Relaxed structures from a DFT study of the aqueous cleavage of the Ge-H bond of GeH(SiH3)F-H (a cluster model of SiGe) by water; 3 further explicit waters

They can include metastable forms and fragments. Learned potentials proposed many of the starting structures.

The reactants' complex (1 F, 1 Ge, 13 H, 4 O and 1 Si atoms, singlet), relaxed in B3LYP-D4 in a continuum of water:
20
pbc="F F F"
F 4.233 -0.675 0.155
Ge 2.491 -0.534 -0.465
Si 1.273 -0.3 1.578
H 2.651 0.699 -1.366
O -2.824 1.034 0.63
O 0.081 -0.417 -1.41
O -0.967 2.054 -1.118
O -2.08 -1.521 -0.08
H 2.4 -1.862 -1.229
H 0.386 0.886 1.507
H 0.451 -1.514 1.812
H 2.226 -0.132 2.704
H -2.595 1.196 1.558
H -2.599 0.083 0.472
H -1.64 1.792 -0.44
H -1.746 -2.061 0.653
H 0.136 -0.65 -2.349
H -0.25 0.522 -1.384
H -1.274 -1.241 -0.577
H -0.352 2.64 -0.651

The products' complex (1 F, 1 Ge, 13 H, 4 O and 1 Si atoms, singlet), relaxed in B3LYP-D4 in a continuum of water:
20
pbc="F F F"
F 1.431 -1.355 1.497
Ge 1.762 0.117 0.457
Si 0.756 -0.389 -1.668
H 2.332 2.64 -1.48
O 0.977 1.429 1.378
O -1.076 -2.493 1.417
O -1.583 1.821 0.598
O -2.662 -0.641 0.168
H 3.272 0.295 0.653
H -0.079 0.76 -2.083
H -0.066 -1.611 -1.509
H 1.845 -0.621 -2.646
H 2.942 2.237 -1.698
H 0.033 1.576 1.1
H -1.366 -2.656 2.328
H -2.094 -1.324 0.604
H -0.176 -2.116 1.501
H -1.582 2.29 -0.25
H -1.982 0.934 0.401
H -2.683 -0.891 -0.768

An intermediate (1 F, 1 Ge, 13 H, 4 O and 1 Si atoms, singlet), relaxed in B3LYP-D4 in a continuum of water:
20
pbc="F F F"
F 1.963 0.682 -1.829
Ge 1.639 -0.204 -0.177
Si -0.033 -1.719 -0.96
H 1.278 1.063 0.602
O -0.254 2.257 -1.974
O 1.182 -1.259 1.962
O -1.049 0.177 2.453
O -1.867 1.268 0.051
H 3.064 -0.723 0.05
H -1.084 -1.936 0.062
H 0.615 -3.02 -1.27
H -0.648 -1.181 -2.199
H -0.69 2.162 -2.835
H 0.569 1.724 -2.046
H 1.866 -1.014 2.604
H 0.362 -0.772 2.247
H -1.811 -0.345 2.745
H -1.317 0.553 1.577
H -1.275 1.59 -0.672
H -2.511 0.695 -0.39

A reactant or product on its own (1 F, 1 Ge, 5 H, 1 O and 1 Si atoms, singlet), relaxed in B3LYP-D4 in a continuum of water:
9
pbc="F F F"
O 0.753 2.053 0.088
Ge -0.55 0.835 -0.17
F -0.769 0.849 -1.967
Si 0.09 -1.416 0.363
H 1.644 1.693 -0.054
H -1.817 1.52 0.354
H 0.291 -1.509 1.828
H -0.993 -2.324 -0.081
H 1.352 -1.701 -0.361
